Relaxed structures from a DFT study of Cl substituting for Mo at the (112)[1-10] symmetric tilt grain boundary in C11b MoSi2

They can include metastable forms and reference structures, such as a clean host or a free molecule. Learned potentials proposed many of the starting structures, and made any amorphous part.

A slab (56 Mo and 112 Si atoms), relaxed in r2SCAN with the first 20 atoms held:
168
Lattice="9.056 0 0 4.528 9.0347 0 0 0 40.27" pbc="T T F"
Si 5.659 2.78 17.809
Si 10.187 2.78 17.809
Si 5.659 7.297 17.809
Si 10.187 7.297 17.809
Si 3.395 4.061 18.023
Si 7.923 4.061 18.023
Si 7.923 8.578 18.023
Si 12.451 8.578 18.023
Mo 1.131 0.563 19.155
Mo 5.659 0.563 19.155
Mo 5.659 5.081 19.155
Mo 10.187 5.081 19.155
Si 3.395 4.065 20.284
Si 7.923 4.065 20.284
Si 7.923 8.582 20.284
Si 12.451 8.582 20.284
Si 5.659 2.782 20.499
Si 10.187 2.782 20.499
Si 5.659 7.3 20.499
Si 10.187 7.3 20.499
Si 3.395 2.139 6.498
Si 7.923 2.139 6.498
Si 3.395 6.657 6.498
Si 7.923 6.657 6.498
Mo 5.659 2.809 7.292
Mo 10.187 2.809 7.292
Mo 5.659 7.327 7.292
Mo 10.187 7.327 7.292
Si 3.395 3.994 7.931
Si 7.923 3.994 7.931
Si 7.923 8.511 7.931
Si 12.451 8.511 7.931
Si 1.131 0.598 8.425
Si 5.659 0.598 8.425
Si 5.659 5.115 8.425
Si 10.187 5.115 8.425
Mo 3.395 1.732 9.191
Mo 7.923 1.732 9.191
Mo 3.395 6.249 9.191
Mo 7.923 6.249 9.191
Si 5.659 2.846 9.805
Si 10.187 2.846 9.805
Si 5.659 7.364 9.805
Si 10.187 7.364 9.805
Si 3.395 3.994 10.47
Si 7.923 3.994 10.47
Si 7.923 8.511 10.47
Si 12.451 8.511 10.47
Mo 1.131 0.601 11.131
Mo 5.659 0.601 11.131
Mo 5.659 5.119 11.131
Mo 10.187 5.119 11.131
Si 3.395 1.725 11.763
Si 7.923 1.725 11.763
Si 3.395 6.242 11.763
Si 7.923 6.242 11.763
Si 5.659 2.868 12.448
Si 10.187 2.868 12.448
Si 5.659 7.386 12.448
Si 10.187 7.386 12.448
Mo 3.395 3.997 13.073
Mo 7.923 3.997 13.073
Mo 7.923 8.514 13.073
Mo 12.451 8.514 13.073
Si 1.131 0.598 13.729
Si 5.659 0.598 13.729
Si 5.659 5.115 13.729
Si 10.187 5.115 13.729
Si 3.395 1.743 14.412
Si 7.923 1.743 14.412
Si 3.395 6.261 14.412
Si 7.923 6.261 14.412
Mo 5.659 2.867 15.064
Mo 10.187 2.867 15.064
Mo 5.659 7.384 15.064
Mo 10.187 7.384 15.064
Si 3.395 4.001 15.598
Si 7.923 4.001 15.598
Si 7.923 8.519 15.598
Si 12.451 8.519 15.598
Si 1.131 0.605 16.402
Si 5.659 0.605 16.402
Si 5.659 5.122 16.402
Si 10.187 5.122 16.402
Mo 3.395 1.738 16.955
Mo 7.923 1.738 16.955
Mo 3.395 6.256 16.955
Mo 7.923 6.256 16.955
Mo 3.395 1.742 21.354
Mo 7.923 1.742 21.354
Mo 3.395 6.259 21.354
Mo 7.923 6.259 21.354
Si 1.131 0.607 21.904
Si 5.658 0.607 21.904
Si 5.659 5.124 21.904
Si 10.187 5.124 21.904
Si 3.395 4.003 22.709
Si 7.922 4.004 22.709
Si 7.922 8.521 22.71
Si 12.45 8.521 22.709
Mo 5.658 2.868 23.244
Mo 10.186 2.868 23.244
Mo 5.658 7.385 23.244
Mo 10.186 7.385 23.244
Si 3.395 1.747 23.898
Si 7.922 1.747 23.896
Si 3.394 6.264 23.896
Si 7.922 6.265 23.897
Si 1.13 0.6 24.575
Si 5.658 0.6 24.573
Si 5.659 5.118 24.576
Si 10.186 5.118 24.575
Mo 3.394 3.999 25.237
Mo 7.922 3.999 25.235
Mo 7.922 8.517 25.238
Mo 12.45 8.517 25.236
Si 5.658 2.878 25.864
Si 10.186 2.877 25.86
Si 5.658 7.394 25.86
Si 10.185 7.395 25.862
Si 3.395 1.729 26.548
Si 7.92 1.729 26.539
Si 3.394 6.246 26.545
Si 7.923 6.248 26.55
Mo 1.131 0.608 27.175
Mo 5.657 0.609 27.173
Mo 5.66 5.126 27.173
Mo 10.184 5.125 27.174
Si 3.397 4.005 27.84
Si 7.921 4.005 27.838
Si 7.922 8.52 27.842
Si 12.451 8.52 27.841
Si 5.656 2.864 28.518
Si 10.189 2.851 28.493
Si 5.657 7.364 28.494
Si 10.19 7.37 28.509
Mo 3.392 1.731 29.14
Mo 7.924 1.731 29.125
Mo 3.389 6.245 29.124
Mo 7.932 6.253 29.143
Si 1.13 0.609 29.814
Si 5.651 0.599 29.78
Si 5.66 5.147 29.829
Si 10.187 5.128 29.803
Si 3.399 3.983 30.462
Si 7.928 3.993 30.465
Si 7.918 8.498 30.475
Si 12.454 8.496 30.474
Mo 5.67 2.874 31.044
Mo 10.182 2.853 31.064
Mo 5.647 7.388 31.065
Mo 10.197 7.381 31.09
Si 7.864 1.737 31.721
Si 3.413 1.75 31.84
Si 3.41 6.228 31.809
Si 7.906 6.252 31.865
Si 5.635 0.615 32.326
Si 10.18 5.054 32.37
Si 1.165 0.624 32.48
Si 5.688 5.081 32.452
Mo 3.397 3.989 32.946
Mo 7.966 3.918 32.984
Mo 7.912 8.447 32.986
Mo 12.449 8.499 33.015
Si 5.654 7.458 33.646
Si 10.344 2.952 33.672
Si 10.19 7.804 33.775
Si 8.302 1.666 34.101

A slab (1 Cl, 55 Mo and 112 Si atoms), relaxed in r2SCAN with the first 20 atoms held:
168
Lattice="9.056 0 0 4.528 9.0347 0 0 0 40.27" pbc="T T F"
Si 5.659 2.78 17.809
Si 10.187 2.78 17.809
Si 5.659 7.297 17.809
Si 10.187 7.297 17.809
Si 3.395 4.061 18.023
Si 7.923 4.061 18.023
Si 7.923 8.578 18.023
Si 12.451 8.578 18.023
Mo 1.131 0.563 19.155
Mo 5.659 0.563 19.155
Mo 5.659 5.081 19.155
Mo 10.187 5.081 19.155
Si 3.395 4.065 20.284
Si 7.923 4.065 20.284
Si 7.923 8.582 20.284
Si 12.451 8.582 20.284
Si 5.659 2.782 20.499
Si 10.187 2.782 20.499
Si 5.659 7.3 20.499
Si 10.187 7.3 20.499
Cl 10.188 3.886 5.043
Si 3.388 6.667 6.493
Si 7.929 6.667 6.493
Si 3.434 2.01 6.572
Si 7.883 2.011 6.572
Mo 10.187 2.821 7.204
Mo 5.658 2.809 7.315
Mo 5.658 7.327 7.287
Mo 10.186 7.357 7.296
Si 3.407 3.968 7.917
Si 7.91 3.968 7.917
Si 7.914 8.528 7.917
Si 12.458 8.528 7.918
Si 1.131 0.61 8.395
Si 5.659 0.6 8.442
Si 5.659 5.112 8.43
Si 10.187 5.111 8.415
Mo 3.381 1.733 9.202
Mo 7.936 1.733 9.202
Mo 3.39 6.247 9.182
Mo 7.927 6.247 9.182
Si 5.659 2.843 9.818
Si 10.187 2.847 9.8
Si 5.659 7.37 9.796
Si 10.186 7.37 9.805
Si 3.394 3.995 10.465
Si 7.924 3.995 10.465
Si 7.918 8.511 10.468
Si 12.455 8.511 10.468
Mo 1.131 0.595 11.142
Mo 5.659 0.602 11.134
Mo 5.659 5.12 11.129
Mo 10.187 5.119 11.12
Si 3.391 1.722 11.767
Si 7.926 1.722 11.767
Si 3.394 6.242 11.758
Si 7.923 6.242 11.758
Si 10.187 2.868 12.443
Si 5.659 7.387 12.447
Si 10.187 7.385 12.447
Si 5.659 2.867 12.45
Mo 3.395 3.998 13.074
Mo 7.923 3.998 13.074
Mo 7.926 8.51 13.077
Mo 12.447 8.51 13.077
Si 1.131 0.597 13.725
Si 5.659 0.597 13.729
Si 5.659 5.115 13.73
Si 10.187 5.113 13.728
Si 3.394 1.742 14.413
Si 7.923 1.742 14.413
Si 3.394 6.261 14.41
Si 7.923 6.261 14.41
Mo 5.659 2.866 15.066
Mo 10.187 2.866 15.065
Mo 5.659 7.383 15.066
Mo 10.187 7.382 15.068
Si 3.395 4.001 15.598
Si 7.923 4.001 15.598
Si 7.923 8.517 15.598
Si 12.451 8.517 15.598
Si 1.131 0.604 16.401
Si 5.659 0.604 16.402
Si 5.659 5.122 16.401
Si 10.187 5.122 16.401
Mo 3.395 1.738 16.956
Mo 7.923 1.738 16.956
Mo 3.395 6.255 16.956
Mo 7.923 6.255 16.956
Mo 3.395 1.742 21.354
Mo 7.923 1.742 21.355
Mo 3.395 6.26 21.356
Mo 7.923 6.26 21.355
Si 1.131 0.608 21.903
Si 5.66 0.608 21.903
Si 5.659 5.125 21.902
Si 10.187 5.125 21.902
Si 3.396 4.006 22.711
Si 7.923 4.004 22.709
Si 7.923 8.523 22.709
Si 12.451 8.522 22.711
Mo 5.66 2.871 23.246
Mo 10.187 2.871 23.246
Mo 5.66 7.388 23.245
Mo 10.187 7.388 23.245
Si 7.923 1.75 23.898
Si 3.396 1.75 23.894
Si 3.396 6.269 23.9
Si 7.924 6.267 23.896
Si 1.131 0.603 24.576
Si 5.661 0.603 24.576
Si 5.659 5.121 24.573
Si 10.188 5.121 24.573
Mo 3.396 4.006 25.24
Mo 7.924 4.004 25.241
Mo 7.924 8.52 25.236
Mo 12.451 8.52 25.241
Si 5.659 2.882 25.859
Si 10.188 2.882 25.859
Si 5.657 7.401 25.863
Si 10.19 7.401 25.863
Si 3.396 1.732 26.533
Si 7.924 6.252 26.538
Si 7.924 1.735 26.554
Si 3.396 6.251 26.553
Mo 1.122 0.611 27.175
Mo 5.67 0.611 27.175
Mo 5.659 5.134 27.176
Mo 10.189 5.134 27.176
Si 7.924 4.01 27.836
Si 7.924 8.531 27.834
Si 3.396 4.016 27.857
Si 12.452 8.533 27.851
Si 5.65 2.86 28.491
Si 10.198 2.86 28.491
Si 5.658 7.382 28.505
Si 10.19 7.382 28.505
Mo 3.396 1.728 29.101
Mo 7.924 6.257 29.13
Mo 7.924 1.756 29.171
Mo 3.396 6.259 29.179
Si 1.128 0.61 29.806
Si 5.664 0.61 29.806
Si 5.664 5.142 29.791
Si 10.184 5.142 29.791
Si 3.396 3.982 30.52
Si 7.924 4.001 30.462
Si 7.924 8.489 30.451
Si 12.452 8.518 30.504
Mo 5.618 2.868 31.067
Mo 10.23 2.868 31.066
Mo 5.652 7.385 31.079
Mo 10.197 7.385 31.079
Si 3.397 1.683 31.657
Si 7.924 6.287 31.817
Si 7.924 1.786 31.898
Si 3.397 6.28 31.898
Si 5.614 5.071 32.331
Si 10.235 5.071 32.331
Si 1.168 0.676 32.424
Si 5.625 0.676 32.424
Mo 7.924 4.036 32.956
Mo 7.924 8.474 32.959
Mo 12.453 8.514 32.995
Si 5.829 3.006 33.65
Si 10.019 3.006 33.651
Si 5.661 7.784 33.758
Si 10.189 7.782 33.757
